Relaxed structures from a DFT study of an O vacancy near the interface of amorphous Al2O3 on amorphous InGa3Zn2O8

They can include metastable forms and reference structures, such as a clean host or a free molecule. Learned potentials proposed many of the starting structures, and made any amorphous part.

A periodic cell (Al52Ga30In10O157Zn20), relaxed in HSE06:
269
Lattice="11 0 0 0 11 0 0 0 25.3497" pbc="T T T"
O 7.815 9.361 0.195
O 0.233 9.967 0.273
In 2.386 3.921 0.39
O 5.467 7.225 0.384
Ga 8.486 4.301 0.451
Zn 7.422 0.336 0.596
Zn 3.552 0.819 0.677
Ga 5.392 5.285 0.788
Ga 3.48 7.462 0.836
O 3.557 5.565 0.91
Ga 9.527 9.154 0.935
O 1.549 7.787 1.101
O 5.88 3.322 1.167
In 0.094 6.281 1.389
Zn 10.902 2.945 1.649
O 8.975 2.956 1.629
O 0.332 1.053 1.714
O 2.968 2.393 1.7
O 9.163 5.534 1.72
O 3.267 10.242 1.747
Zn 1.427 9.841 1.852
O 8.956 10.626 2.117
O 6.308 0.474 2.212
O 0.899 4.46 2.327
O 9.909 7.987 2.388
Ga 6.139 2.231 2.595
O 5.868 5.616 2.635
O 3.955 7.901 2.639
O 7.191 8.116 3.003
Ga 10.272 0.459 3.113
Zn 8.424 6.68 3.086
Zn 8.7 3.915 3.29
Ga 5.594 7.35 3.284
Ga 3.861 9.969 3.433
Ga 2.877 2.091 3.472
In 7.278 10.109 3.455
O 0.423 9.964 3.6
O 4.703 2.628 3.826
O 0.928 6.766 3.755
O 7.339 2.602 3.937
Zn 4.805 4.656 3.878
Ga 10.798 8.216 3.986
Ga 1.323 4.837 4.078
Zn 2.8 7.196 4.13
O 2.939 0.444 4.188
O 10.046 1.873 4.312
O 5.415 9.797 4.375
O 8.634 5.372 4.503
O 1.829 3.005 4.63
O 3.122 5.309 4.633
O 2.936 8.947 4.941
O 8.612 10.737 4.948
O 5.145 7.258 5.103
Zn 1.641 10.438 5.129
Ga 8.32 1.604 5.18
Ga 5.465 2.527 5.551
O 5.864 4.329 5.623
O 10.086 8.09 5.644
O 0.53 4.751 5.798
Zn 10.685 2.969 5.887
Ga 4.574 8.867 5.92
O 6.632 1.215 6.06
In 7.748 5.011 6.354
Zn 4.748 5.925 6.389
O 8.752 2.89 6.524
In 2.429 3.882 6.55
Zn 10.713 6.357 6.589
O 4.049 2.473 6.747
In 9.125 9.637 6.7
O 0.604 10.329 6.702
O 4.514 10.453 6.951
O 7.104 9.229 7.227
Ga 6.283 10.855 7.284
O 0.941 2.517 7.473
O 1.3 7.079 7.495
O 9.19 5.781 7.553
O 6.258 6.07 7.647
O 3.613 5.118 7.743
O 4.204 8.058 7.733
Zn 1.482 0.64 7.785
Ga 0.847 8.777 7.779
O 8.913 0.294 8.088
Ga 4.447 1.927 8.447
In 8.04 2.207 8.485
O 10.107 8.885 8.49
Ga 3.854 9.789 8.629
O 6.124 1.15 8.666
Zn 2.845 6.728 8.719
In 6.166 7.862 8.771
O 3.148 0.742 8.873
O 7.096 4.011 8.933
Ga 5.399 4.858 8.917
O 2.043 9.517 8.916
Ga 0.354 2.746 9.25
Zn 8.788 5.103 9.284
O 9.628 3.217 9.561
O 5.437 9.692 9.633
O 0.266 0.878 9.719
O 4.48 3.304 9.653
Ga 9.607 10.93 9.798
O 1.592 3.951 9.881
Ga 9.478 7.911 9.912
O 4.835 6.312 9.967
O 7.752 7.349 9.986
Zn 1.948 0.033 10.363
O 10.009 6.244 10.449
Zn 6.293 0.221 10.541
O 8.213 0.997 10.564
O 2.065 6.903 10.644
Ga 3.076 3.331 10.842
O 9.784 9.466 11.005
In 0.702 5.394 11.218
O 2.974 9.772 11.351
O 2.452 1.725 11.529
In 9.152 2.559 11.705
Zn 7.867 6.296 11.746
Ga 4.454 6.343 11.777
Ga 2.197 8.254 11.917
O 3.581 4.642 12.048
O 5.341 0.971 12.074
O 10.948 3.545 12.068
O 8.156 4.407 12.142
O 6.093 6.858 12.438
Zn 3.704 0.096 12.544
O 10.308 1.024 12.83
Ga 1.091 1.471 12.817
Ga 9.856 9.071 12.854
O 3.508 7.442 12.99
O 8.509 7.804 12.994
O 0.629 8.298 13.013
O 0.673 5.616 13.318
Ga 6.205 1.786 13.436
O 2.001 0.007 13.533
O 8.046 2.051 13.635
Ga 6.751 8.184 13.575
O 6 3.593 13.723
Al 0.133 4.032 13.829
Al 7.815 4.05 13.838
Zn 4.136 4.094 13.771
O 6.562 9.974 13.819
O 1.352 2.765 14.032
Al 0.723 7.035 14.294
O 9.702 9.98 14.452
Ga 9.443 0.896 14.592
O 9.528 4.003 14.604
O 7.497 5.553 14.821
Al 3.77 7.467 14.839
O 4.22 5.664 15.02
O 5.524 1.29 15.136
O 5.798 7.555 15.133
O 3.431 9.265 15.122
Al 2.054 10.418 15.169
O 2.118 6.785 15.282
O 10.347 7.234 15.34
Al 6.486 10.773 15.355
O 3.32 3.388 15.499
Al 5.883 5.733 15.658
Al 8.794 6.432 15.736
Al 1.489 2.488 15.803
Al 2.56 5.097 15.841
O 8.07 0.327 15.94
O 10.556 1.879 15.868
O 0.86 4.265 15.89
Al 9.968 8.943 15.944
O 2.296 0.927 16.035
O 0.704 9.594 16.032
O 8.297 8.147 16.125
Al 4.818 2.648 16.159
Al 9.833 3.515 16.381
O 5.844 4.068 16.508
O 5.79 9.736 16.573
Al 6.631 8.138 16.785
Al 4.12 9.303 16.787
O 8.146 2.826 16.972
O 9.037 5.135 16.952
O 4.101 7.588 17.02
O 6.728 6.287 17.226
Al 7.364 4.37 17.395
Al 8.012 1.165 17.507
O 4.364 1.885 17.643
O 2.673 5.266 17.582
O 2.915 10.166 17.605
O 1.618 2.534 17.757
Al 1.181 9.576 17.764
Al 2.728 0.991 17.872
O 10.273 9.074 18.11
O 10.411 3.445 18.185
Al 2.936 6.925 18.151
Al 1.301 4.313 18.302
O 1.494 7.933 18.287
O 6.605 0.578 18.4
O 9.463 0.805 18.452
Al 0.013 1.783 18.519
O 6.923 8.423 18.517
O 0.963 0.174 18.579
O 0.234 5.709 18.558
Al 9.592 5.024 18.913
Al 7.338 6.732 18.988
Al 10.832 7.398 18.973
O 7.615 4.687 19.132
O 9.087 6.794 19.101
Al 5.176 1.487 19.183
Al 9.57 10.254 19.321
O 4.701 9.247 19.501
Al 6.433 9.885 19.497
O 3.391 0.892 19.626
O 3.59 6.717 19.762
O 2.064 4.218 20.01
O 0.558 1.894 20.239
O 5.959 2.811 20.188
O 6.069 6.338 20.182
O 8.075 10.148 20.184
Al 1.094 0.139 20.464
Al 3.855 10.417 20.54
O 5.593 0.315 20.605
Al 6.221 4.6 20.622
O 9.972 4.638 20.649
Al 4.973 7.765 20.561
O 2.198 9.693 20.625
O 0.225 7.445 20.699
O 10.55 10.301 20.752
Al 3.056 5.457 20.851
Al 1.469 3.021 21.179
O 6.36 8.702 21.279
Al 6.621 1.578 21.438
Al 1.762 8.102 21.516
O 4.474 4.606 21.556
Al 0.162 5.777 21.602
O 8.296 2.123 21.666
Al 8.931 3.804 21.771
Al 7.709 9.607 21.839
O 1.922 6.291 21.893
O 3.75 8.109 21.895
O 7.39 4.678 22.04
O 2.833 2.316 22.104
O 1.092 0.379 22.255
O 0.79 4.08 22.371
Al 10.683 10.196 22.572
O 7.168 0.123 22.669
Al 4.197 3.273 22.699
O 9.157 9.048 22.693
O 3.919 10.726 22.665
O 5.576 2.124 22.825
O 9.985 6.005 22.916
O 0.858 8.822 23.018
Al 2.52 0.837 23.06
Al 8.724 1.645 23.426
O 9.492 3.32 23.396
Al 3.996 8.975 23.354
Al 5.576 0.15 23.515
Al 9.362 7.49 23.55
Al 7.388 5.293 23.733
O 10.041 0.488 23.832
Al 0.03 4.027 23.94
O 7.624 7.061 23.927
O 5.587 9.35 23.986
O 3.872 3.183 24.417
O 5.931 4.61 24.404
O 2.939 8.422 24.608
O 2.109 0.591 24.705
O 7.538 1.881 24.72
Al 5.761 2.67 24.8
Al 1.054 8.495 24.791
Al 6.628 8.232 24.892
O 0.507 2.658 25.027
O 0.792 5.184 25.038
O 10.278 7.776 25.037
O 5.223 0.902 25.053
Al 0.394 0.817 25.198

A periodic cell (Al104Ga60In20O315Zn40, charge +2), relaxed in HSE06:
539
Lattice="11 11 0 -11 11 0 0 0 25.3497" pbc="T T T"
Ga -2.707 3.837 0.249
O -3.189 9.336 0.23
O 0.26 20.912 0.22
O 0.165 9.887 0.337
In 2.478 3.89 0.375
In 2.524 14.981 0.437
Ga 5.438 5.558 0.489
Zn 7.333 11.199 0.52
Ga -2.866 14.676 0.512
O -5.415 7.182 0.712
Zn -3.514 11.249 0.749
Zn -7.405 11.657 0.687
Zn 3.511 11.735 0.655
Ga -1.495 20.072 0.827
O 3.612 5.581 0.898
Ga -1.512 9.033 1
Ga 5.53 16.285 1.009
Ga 3.41 18.37 1.022
O -2.215 5.442 1.127
Ga 3.013 7.322 1.131
In -0.209 6.107 1.221
O -4.831 14.068 1.159
O 5.776 14.288 1.246
O -2.101 16.3 1.208
O 3.665 16.506 1.18
In -0.086 17.153 1.201
O 1.487 18.698 1.185
O 1.228 7.65 1.253
O -1.972 2.829 1.611
O -7.972 13.336 1.645
O 0.342 0.971 1.73
Zn -0.04 2.859 1.694
O -7.763 10.103 1.741
O 3.188 10.179 1.735
O 2.874 13.35 1.663
Zn -0.098 13.831 1.723
O 0.311 11.916 1.834
O -2.046 13.663 1.815
Zn -9.621 9.698 1.873
Zn 1.32 10.089 1.956
O 8.924 10.5 2.034
O 6.245 11.377 2.132
O -2.095 10.508 2.184
O -4.784 11.277 2.23
O -1.203 18.764 2.244
O 0.734 4.493 2.33
O 0.728 15.471 2.304
O -1.251 7.732 2.373
O -5.137 16.711 2.383
Ga -4.906 13.032 2.629
Ga 6.027 13.11 2.599
O 3.879 7.845 2.672
Zn -2.813 17.389 2.67
O -5.044 5.562 2.849
Zn -2.819 6.361 2.816
O -7.106 7.841 2.794
O 7.161 8.038 2.89
Ga 10.202 11.363 3.076
O -3.812 7.991 3.175
Ga -0.846 11.385 3.231
Zn -2.281 3.612 3.304
Ga 5.553 7.375 3.305
Ga -5.451 7.319 3.435
Ga 3.793 9.922 3.431
In 7.256 10.025 3.384
Ga -8.155 13.031 3.433
Zn -2.303 14.643 3.413
Ga -7.202 9.869 3.466
In -3.773 9.983 3.547
Ga 2.789 13.051 3.458
O 0.294 20.825 3.55
O 0.278 9.845 3.651
Zn -6.177 15.632 3.655
O 4.623 13.543 3.841
O -6.336 13.584 3.769
O 7.251 13.44 3.928
Zn 4.731 15.586 3.929
O 0.876 17.729 3.864
Ga -0.381 19.063 3.892
O 0.924 6.744 3.963
Ga -0.343 8.065 3.961
O -3.78 13.422 4.035
Ga 1.28 4.84 4.063
O -8.175 11.367 4.115
O 2.799 11.378 4.122
Ga 1.216 15.827 4.055
O -1.03 1.834 4.244
O -2.314 5.196 4.309
Zn 2.773 7.162 4.336
O 5.391 9.718 4.296
O -2.433 16.29 4.279
Zn 2.718 18.15 4.319
O -5.651 9.726 4.434
O -1.046 12.859 4.372
O 1.778 2.974 4.545
O 3.148 5.239 4.503
O 1.718 13.978 4.569
O 3.046 16.228 4.638
O 8.597 10.67 4.865
O -8.128 8.931 5.037
O 2.957 8.945 4.988
O -2.39 10.681 4.962
O 5.132 7.231 5.104
Zn 1.558 10.329 5.128
Zn -9.489 10.358 5.071
O -5.95 7.213 5.232
Ga 8.269 12.503 5.198
Ga -2.727 12.508 5.305
O -5.12 15.352 5.438
Ga -5.473 13.524 5.476
O -1.023 8.019 5.645
Ga 5.449 13.444 5.554
O 5.879 15.254 5.631
O -1.057 19.015 5.572
Zn -0.321 2.911 5.849
O 0.538 4.688 5.808
O 0.454 15.718 5.791
Ga 4.624 8.873 5.939
Zn -0.373 13.951 5.946
Ga -6.496 8.846 6.016
O 6.613 12.139 6.095
O -4.405 12.162 6.143
In -3.211 4.958 6.201
In -3.248 16.046 6.207
Zn 4.752 5.816 6.316
O -2.264 2.838 6.484
In 2.429 3.814 6.499
O -2.319 13.904 6.539
In 2.382 14.882 6.5
Zn 4.772 16.822 6.477
Zn -0.302 17.367 6.546
Zn -0.263 6.335 6.559
In 9.077 9.579 6.649
In -1.908 9.568 6.728
O 0.565 10.31 6.724
O -6.892 13.488 6.692
O 4.007 13.464 6.715
O 0.496 21.31 6.662
O 4.533 10.465 6.944
O -6.51 10.438 7.024
O 7.051 9.165 7.155
O -3.924 9.186 7.27
O 0.954 2.449 7.421
O -1.823 5.701 7.448
Ga -4.738 10.815 7.388
Ga 6.302 10.823 7.411
O 1.29 7.096 7.468
O 0.919 13.506 7.468
O -1.852 16.771 7.466
O 1.253 18.103 7.469
O -4.747 16.996 7.591
O 3.576 5.107 7.666
O -4.717 5.984 7.7
O 4.213 8.064 7.735
O 3.507 16.111 7.724
O -6.836 8.053 7.839
Ga 0.834 8.778 7.815
Zn -9.524 11.563 7.778
Zn 1.469 11.636 7.773
Ga 0.8 19.791 7.77
O 8.779 11.245 8.057
O -2.125 11.29 8.072
Ga -6.558 12.928 8.405
Ga 4.416 12.958 8.425
O -0.904 8.902 8.525
In -2.988 13.219 8.519
In 8.043 13.226 8.484
O -0.943 19.904 8.477
Zn 2.857 6.714 8.647
Ga 3.853 9.803 8.613
In 6.164 7.824 8.721
Ga -7.173 9.798 8.714
O -4.891 12.159 8.717
O 6.106 12.219 8.681
Zn 2.8 17.701 8.684
In -4.856 7.828 8.805
O 2.047 9.526 8.924
O -9.02 9.609 8.867
O -7.862 11.78 8.896
O 3.137 11.756 8.863
Ga -5.566 15.842 8.915
Ga 5.514 15.836 9.04
O -3.894 15.013 9.066
Ga 0.378 2.74 9.193
O -3.837 3.991 9.152
Zn -2.188 5.134 9.232
Zn -2.223 16.121 9.222
Ga 0.357 13.757 9.253
O -1.337 3.219 9.51
O 5.503 9.748 9.534
O -1.369 14.227 9.545
O -6.528 14.322 9.6
O 4.477 14.33 9.64
O 0.232 0.875 9.671
O -5.551 9.699 9.661
Ga 9.583 10.913 9.741
O 0.264 11.886 9.715
O 1.611 3.959 9.818
Ga -1.391 10.932 9.775
O 4.853 6.313 9.924
O 1.594 14.978 9.863
Ga -1.541 18.924 9.911
O -6.123 6.295 10.008
O -3.238 7.335 9.993
Ga -1.525 7.938 9.962
O -3.259 18.333 9.955
O -0.948 6.255 10.37
Zn -9.095 11.1 10.383
Zn 1.948 11.066 10.364
O -0.984 17.249 10.382
Zn 6.295 11.271 10.539
O 8.23 12.009 10.545
O 2.09 6.934 10.59
Zn -4.709 11.237 10.574
O -2.778 12 10.562
O 2.062 17.942 10.619
Ga 3.089 3.358 10.803
Ga 3.079 14.381 10.834
O -1.204 9.494 11.025
O -1.218 20.478 10.988
In 0.741 5.425 11.147
In 0.705 16.433 11.179
O -8.047 9.813 11.321
O 3.002 9.815 11.341
O -8.553 12.783 11.536
O 2.459 12.779 11.535
In -1.843 2.584 11.654
Ga 4.481 6.349 11.73
In -1.865 13.571 11.685
Zn -3.132 17.302 11.733
Zn -3.136 6.306 11.757
Ga 4.471 17.363 11.806
Ga 2.207 8.287 11.862
Ga 2.2 19.282 11.906
O -0.011 3.556 11.981
O 3.598 4.661 12.023
O -0.023 14.528 12.001
O -5.666 12.023 12.079
O 5.356 12.023 12.068
O 3.573 15.674 12.063
O -2.755 4.449 12.169
O -2.777 15.446 12.173
O 6.102 6.89 12.417
O -4.893 6.891 12.452
Zn -7.302 11.143 12.521
Zn 3.708 11.167 12.522
Ga 1.101 12.557 12.828
Ga -1.133 20.096 12.837
O -0.661 1.127 12.853
Ga 1.119 1.587 12.854
O 3.518 7.453 12.919
Ga -1.116 9.102 12.877
O -0.681 12.087 12.859
O -2.468 7.839 12.982
O 0.668 8.333 13.001
O 3.505 18.472 12.987
O -2.475 18.827 12.966
O 0.641 19.321 13.011
O 0.654 5.657 13.271
O 0.601 16.642 13.298
Ga -4.799 12.858 13.427
Ga 6.222 12.855 13.419
Ga 6.775 8.231 13.544
O -8.984 11.103 13.534
O 2.011 11.083 13.52
Ga -4.225 8.233 13.566
O -2.956 13.102 13.627
O 8.066 13.111 13.633
Al 0.075 4.074 13.686
O -4.992 14.666 13.714
O 6.023 14.661 13.688
Al 0.071 15.039 13.713
Al -3.145 4.079 13.85
Zn 4.127 4.147 13.775
O -4.41 10.025 13.799
O 6.603 10.023 13.788
Zn 4.152 15.13 13.786
Al -3.161 15.079 13.855
O 1.32 2.901 14.095
O 1.311 13.848 14.09
Al 0.75 7.058 14.276
Al 0.714 18.051 14.293
O 9.72 10.035 14.412
O -1.228 10.011 14.478
O -1.413 4.049 14.624
Ga -1.524 11.923 14.603
Ga 9.488 11.964 14.592
O -1.435 15 14.624
Al 3.785 7.48 14.719
O -3.467 5.589 14.814
Al -7.241 7.49 14.842
O -3.46 16.598 14.828
O 4.253 5.716 15.026
O 4.239 16.697 15.035
O -5.192 7.606 15.112
O 5.793 7.61 15.094
O -7.605 9.299 15.101
O 3.423 9.259 15.071
Al 2.061 10.449 15.131
O -5.461 12.353 15.131
O 5.571 12.352 15.128
Al -8.942 10.505 15.164
O 2.157 6.807 15.255
O -0.615 7.261 15.336
Al -4.498 10.836 15.328
Al 6.545 10.838 15.318
O 2.112 17.758 15.269
O -0.642 18.302 15.361
O 3.348 3.457 15.526
O 3.342 14.406 15.513
Al -5.086 5.786 15.64
Al -5.082 16.79 15.642
Al -2.178 6.479 15.734
Al -2.203 17.511 15.767
O -0.408 1.927 15.911
Al 1.517 2.561 15.867
Al 2.627 5.171 15.935
O -2.908 11.381 15.91
O 8.13 11.372 15.93
O -0.411 12.874 15.921
Al 1.515 13.486 15.855
Al 2.597 16.103 15.896
Al -1.031 20.031 15.922
Al -0.973 8.96 15.978
O 0.779 9.595 16.038
O 2.353 11.919 16.05
O 0.699 20.709 16.029
O -2.671 8.2 16.095
O -8.654 11.997 16.052
O 0.905 15.254 16.134
O -2.71 19.229 16.105
O 0.951 4.322 16.178
Al -6.152 13.706 16.168
Al 4.856 13.689 16.176
Al -1.107 3.578 16.419
Al -1.093 14.545 16.399
O -5.21 9.796 16.536
O 5.804 9.817 16.517
O -5.117 15.13 16.495
O 5.876 15.121 16.496
Al -4.342 8.204 16.738
Al 4.148 9.336 16.687
Al -6.88 9.356 16.738
Al 6.602 8.206 16.757
O -2.824 2.878 16.962
O -1.928 5.19 16.954
O -6.9 7.643 17
O -2.809 13.874 16.993
O -1.92 16.177 16.953
O -4.236 6.367 17.185
O 4.252 7.68 17.158
O -4.227 17.373 17.203
Al -3.599 4.429 17.371
Al -3.604 15.42 17.375
Al -2.919 12.202 17.478
Al 8.084 12.22 17.489
O -8.03 10.228 17.627
O 2.721 16.283 17.641
O 2.787 5.37 17.681
O 3.043 10.162 17.662
O 4.423 12.932 17.671
O -6.573 12.966 17.671
Al 1.215 20.669 17.749
O 1.667 2.561 17.83
Al 1.28 9.568 17.759
O 1.66 13.485 17.804
Al 2.809 11.987 17.915
Al -8.207 12.056 17.918
O -0.682 9.062 18.068
Al 2.933 17.973 18.129
O -0.73 20.159 18.104
O -0.599 3.469 18.23
Al 1.324 4.377 18.241
O -0.56 14.448 18.215
Al 1.255 15.313 18.228
O 1.494 18.99 18.154
Al 3.082 7.015 18.287
O 1.576 7.949 18.335
O -4.348 11.629 18.344
O 6.656 11.61 18.353
O -4.046 8.53 18.464
O 6.919 8.549 18.478
O -1.511 11.76 18.46
O 9.454 11.829 18.534
Al 0.056 12.746 18.515
Al 0.037 1.831 18.567
O 0.241 5.734 18.597
O 1.047 11.128 18.594
O -10.005 11.23 18.594
O 0.253 16.775 18.561
Al -0.146 18.496 18.844
Al -3.641 6.823 18.939
Al -1.4 16.09 18.864
Al -1.412 5.066 18.961
Al -0.103 7.418 19.01
Al -3.639 17.859 18.961
O -1.885 17.884 19.048
O -3.385 4.793 19.095
O -1.889 6.873 19.129
O -3.394 15.812 19.096
Al -5.749 12.573 19.211
Al 5.25 12.571 19.221
Al -1.435 10.184 19.311
Al -4.522 10.055 19.361
Al 6.503 10.081 19.379
Al 9.552 10.259 19.382
O -6.182 9.352 19.643
O 3.529 11.889 19.667
O -7.482 11.957 19.669
O 3.491 17.801 19.775
O 3.663 6.841 19.946
O -4.99 6.427 20.042
O 2.065 4.276 20.078
O 5.03 9.284 20.071
O 6.058 13.922 20.137
O 1.864 15.188 20.061
O -2.935 10.053 20.216
O 0.54 12.785 20.236
O -4.93 13.931 20.179
O 0.616 1.928 20.267
O 6.24 6.518 20.323
O 8.039 9.991 20.282
Al 1.124 11.039 20.467
Al -9.897 11.184 20.469
Al 6.207 15.703 20.498
Al -6.048 7.804 20.61
O -8.788 9.774 20.582
O -5.182 11.458 20.618
O 5.823 11.496 20.639
Al -4.606 15.715 20.61
O -1.012 15.71 20.574
O 0.266 18.665 20.568
O -1.099 4.717 20.688
O 0.339 7.428 20.739
O 2.329 9.652 20.72
O -0.411 10.17 20.712
Al -7.107 10.491 20.658
Al 3.943 10.524 20.759
Al 2.947 16.444 20.751
O -0.47 21.419 20.799
Al 3.095 5.487 20.898
Al 5.105 7.767 20.984
Al 1.478 3.057 21.233
Al 1.222 14.005 21.235
O 4.389 15.58 21.348
Al 0.031 17.041 21.309
Al -4.335 12.789 21.473
Al 6.681 12.837 21.511
Al 1.81 19.195 21.495
O 4.58 4.72 21.57
Al 0.173 5.772 21.579
Al 1.881 8.066 21.65
O -4.702 8.521 21.596
Al -3.326 9.471 21.847
O 1.758 17.193 21.821
O -7.368 8.162 21.878
O -2.588 13.114 21.945
O 8.333 13.444 21.932
Al -1.776 14.783 21.903
O -3.767 4.902 22.014
O 1.933 6.203 22.013
Al 7.755 9.727 22
O -3.417 15.66 21.965
Al -2.074 4.26 22.104
O 1.066 11.307 22.25
O 3.824 7.99 22.25
O 6.565 8.481 22.305
O -9.843 11.439 22.27
O -8.144 13.483 22.275
O 2.601 13.54 22.313
O 0.558 3.973 22.395
O -0.01 14.46 22.439
Al -0.295 10.055 22.535
O -6.978 10.925 22.473
O 3.938 11.078 22.514
O -1.835 8.94 22.638
Al 4.129 14.402 22.642
Al -0.24 21.291 22.61
Al -6.692 14.398 22.71
O -1.012 17.148 22.684
O -1.145 5.921 22.833
O 7.187 11.272 22.824
O 5.608 13.41 22.835
O -1.738 20.204 22.767
O -3.836 10.965 22.859
O -5.228 13.418 22.872
Al -8.381 11.848 23.045
O 0.885 19.836 23.017
O 0.869 8.749 23.09
Al 2.445 11.885 23.057
Al -4.419 5.755 23.425
O -5.992 6.354 23.42
Al -2.51 12.103 23.437
Al -1.729 7.405 23.536
Al -6.75 7.882 23.474
Al -5.55 10.748 23.528
Al 5.428 11.153 23.51
Al 8.667 12.684 23.526
Al -1.46 18.597 23.464
Al -3.156 16.322 23.587
O -1.006 11.283 23.813
O -1.684 3.588 23.922
Al 4.222 8.248 23.924
O 10.081 11.625 23.869
Al 0.076 3.956 24.047
O -3.403 7.082 24.013
O -1.92 15.078 24.035
O -3.05 18 24.004
O -5.583 9.101 24.14
Al -0.143 14.886 24.131
Al 6.753 8.313 24.246
O 5.369 9.548 24.251
O 4.057 14.569 24.4
O -6.809 14.514 24.476
O 2.942 19.022 24.644
O -8.82 11.573 24.69
O 2.013 11.669 24.716
O -4.359 4.553 24.786
O 5.402 7.155 24.804
O -3.323 12.817 24.839
Al -5.184 13.534 24.768
Al 5.721 13.755 24.793
O -4.327 15.608 24.759
Al 1.141 19.413 24.784
O 2.782 8.224 24.857
Al 0.948 8.41 24.872
O -5.804 11.826 24.906
O 7.535 12.992 24.884
O 0.892 5.169 25.004
O -0.793 7.694 25.005
O 5.115 12.061 24.984
O 0.904 16.011 24.96
O -0.587 18.683 24.986
O 0.633 2.627 25.085
Al -4.382 8.167 25.052
O 0.078 13.479 25.12
Al 0.464 0.772 25.218
Al 0.277 11.707 25.209
O 7.859 9.353 25.281
